Relaxed surfaces of La2WN3 (C2/m)

Miller indices refer to the conventional cell with roughly a = 13.5 Å, b = 4.0 Å, c = 7.3 Å, beta = 105.6°. A slab's termination, or an adsorbate's site, needn't be the most stable one. Unless it was free, the lattice is the bulk crystal's, which may come from another functional.

A (100) slab (8 La, 12 N and 4 W atoms), relaxed in r2SCAN:
24
Lattice="3.9815 0 0 0 7.1597 0 0 0 26.4345" pbc="T T F"
La 1.991 0.013 7.815
N 0 1.824 7.911
N 0 5.323 7.961
La 1.991 3.572 8.154
W 0 1.386 9.903
N 1.991 1.613 9.877
N 1.991 5.54 9.928
W 0 5.769 9.911
La 1.991 3.61 11.805
N 0 1.829 11.892
N 0 5.365 11.998
La 1.991 7.148 12.024
La 0 1.818 14.411
N 1.991 3.602 14.436
N 1.991 7.137 14.543
La 0 5.357 14.629
W 1.991 0.421 16.531
W 1.991 3.197 16.524
N 0 3.426 16.507
N 0 0.194 16.557
La 0 5.394 18.281
N 1.991 3.644 18.474
N 1.991 7.143 18.523
La 0 1.794 18.62

A (001) slab (8 La, 12 N and 4 W atoms), relaxed in r2SCAN:
24
Lattice="3.9815 0 0 -1.9907 6.8387 0 0 0 28.3287" pbc="T T F"
La 1.991 3.827 7.895
N 1.991 6.282 8.636
W 0 1.303 8.77
N 1.991 1.536 8.883
N 0 3.528 9.254
La 0 5.981 10.209
La 1.991 2.722 11.243
N 1.991 5.248 11.912
N 1.991 0.379 12.603
W 0 0.328 12.845
N 0 2.377 12.876
La 0 4.81 13.596
La 1.991 2.029 14.733
N 1.991 4.461 15.452
W 1.991 6.51 15.484
N 0 6.46 15.726
N 0 1.59 16.417
La 0 4.117 17.085
La 1.991 0.858 18.12
N 1.991 3.31 19.075
N 0 5.303 19.445
W 1.991 5.536 19.558
N 0 0.557 19.693
La 0 3.012 20.434

A (40-1) slab (16 La, 24 N and 8 W atoms), relaxed in r2SCAN:
48
Lattice="3.9815 0 0 1.9907 14.1445 0 0 0 30.8252" pbc="T T F"
N 3.981 5.981 8.062
La 1.991 7.288 8.458
N 3.981 8.88 9.531
W 3.981 5.223 9.722
N 1.991 5.012 9.83
La 1.991 10.296 10.481
La 1.991 2.544 10.611
W 3.981 7.626 11.087
N 3.981 11.883 11.132
N 1.991 7.811 11.192
N 3.981 3.602 11.463
La 1.991 13.589 11.786
La 1.991 5.43 12.355
N 1.991 1.079 12.569
N 3.981 7.044 13.047
N 1.991 11.218 12.98
W 3.981 11.432 13.053
La 3.981 2.508 13.779
La 1.991 8.667 13.791
W 3.981 13.886 14.305
N 1.991 14.098 14.334
N 1.991 4.131 14.563
N 3.981 10.119 14.758
La 3.981 5.831 15.277
La 1.991 11.692 15.548
N 1.991 7.405 16.067
N 3.981 13.392 16.262
N 3.981 3.426 16.491
W 1.991 3.638 16.52
La 3.981 0.871 17.046
La 3.981 8.856 17.034
W 1.991 6.091 17.772
N 3.981 6.306 17.845
N 1.991 10.479 17.778
N 1.991 2.3 18.257
La 3.981 12.094 18.47
La 3.981 3.935 19.039
N 1.991 13.922 19.362
N 3.981 9.713 19.633
N 1.991 5.641 19.693
W 1.991 9.898 19.739
La 1.991 0.835 20.214
La 3.981 7.227 20.344
N 3.981 12.511 20.996
W 1.991 12.3 21.103
N 1.991 8.644 21.294
La 3.981 10.236 22.367
N 1.991 11.543 22.764
